Relaxed structures: R-3 BiI3(0001) on P-3m1 BaMg2P2(0001)

1 cell of BiI3(0001) on 3 of BaMg2P2(0001), with [11-20] along [1-100]; the film is strained by −0.3% and −0.3% in the plane and +0.7% along its normal. The learned potential PET-MAD placed the film on the substrate, for up to three pairs of terminations. DFT then relaxed up to 6 Å on each side of the interface, with the rest of the substrate held and the rest of the film rigid, and the same atoms of each slab alone.

The interface (9 Ba, 6 Bi, 18 I, 18 Mg and 18 P atoms), relaxed in r2SCAN+rVV10:
69
Lattice="0 7.5345 0 -6.525 -3.7672 0 0 0 56" pbc="T T F"
Mg -4.356 -2.51 7.518
Mg -2.181 1.257 7.518
Mg -0.006 5.025 7.518
P -2.179 -1.256 8.07
P -4.354 2.511 8.07
P -0.004 2.511 8.07
Ba -6.524 -3.764 10.251
Ba -4.349 0.003 10.251
Ba -2.174 3.77 10.251
P -4.35 -2.511 12.336
P -2.175 1.256 12.336
P 0 5.023 12.336
Mg -2.175 -1.256 13.095
Mg -4.35 2.511 13.095
Mg 0 2.511 13.095
Mg -4.35 -2.511 14.952
Mg -2.175 1.256 14.952
Mg 0 5.023 14.952
P -2.175 -1.256 15.711
P -4.35 2.511 15.711
P 0 2.511 15.711
Ba -4.35 0 17.813
Ba 0 0 17.813
Ba -2.175 3.767 17.813
P -4.35 -2.511 19.915
P -2.175 1.256 19.915
P 0 5.023 19.915
Mg -2.175 -1.256 20.673
Mg -4.35 2.511 20.673
Mg 0 2.511 20.673
Mg -4.35 -2.511 22.531
Mg -2.175 1.256 22.531
Mg 0 5.023 22.531
P -2.175 -1.256 23.29
P -4.35 2.511 23.29
P 0 2.511 23.29
Ba -4.35 0 25.398
Ba 0 0 25.393
Ba -2.175 3.767 25.393
P -4.35 -2.501 27.526
P -2.184 1.25 27.526
P -6.515 1.25 27.527
Mg -4.349 2.529 28.139
Mg -0.015 2.502 28.139
Mg -2.159 6.269 28.139
I -6.414 -1.177 31.151
I -2.293 -1.187 31.15
I -4.345 2.389 31.152
Bi -0.002 0.01 32.907
Bi -2.176 3.777 32.911
I -2.148 1.274 34.727
I -4.361 5.003 34.725
I -0.027 5.055 34.728
I -6.512 -1.237 38.067
I -2.204 -1.244 38.07
I -4.358 2.498 38.07
Bi -4.357 0.008 39.893
Bi -2.179 3.769 39.87
I -2.185 1.282 41.696
I -4.334 5.021 41.691
I -0.026 5.018 41.694
I -2.17 -1.243 44.98
I -4.37 2.523 44.974
I -0.003 2.503 44.978
Bi -4.354 0.008 46.779
Bi -0.006 0.008 46.786
I -4.361 -2.489 48.586
I -2.192 1.26 48.581
I -0.002 5.024 48.579

The strained slab of R-3 BiI3(0001) alone (6 Bi and 18 I atoms), relaxed in r2SCAN+rVV10:
24
Lattice="0 7.5345 0 -6.525 -3.7672 0 0 0 30.72" pbc="T T F"
I -4.348 2.516 6.658
I -0.016 2.517 6.656
I -2.182 6.267 6.657
Bi -0.008 -0.001 8.456
Bi -2.183 3.767 8.462
I -4.369 -2.52 10.261
I -2.172 1.249 10.261
I -0.011 5.038 10.264
I -6.515 -1.241 13.545
I -2.207 -1.247 13.549
I -4.361 2.495 13.548
Bi -2.183 3.765 15.348
Bi -4.36 0.004 15.371
I -2.188 1.279 17.174
I -4.337 5.017 17.169
I -0.029 5.014 17.172
I -2.174 -1.246 20.458
I -4.374 2.519 20.452
I -0.006 2.5 20.456
Bi -4.357 0.005 22.257
Bi -0.009 0.004 22.264
I -4.364 -2.492 24.064
I -2.195 1.256 24.059
I -0.005 5.02 24.057
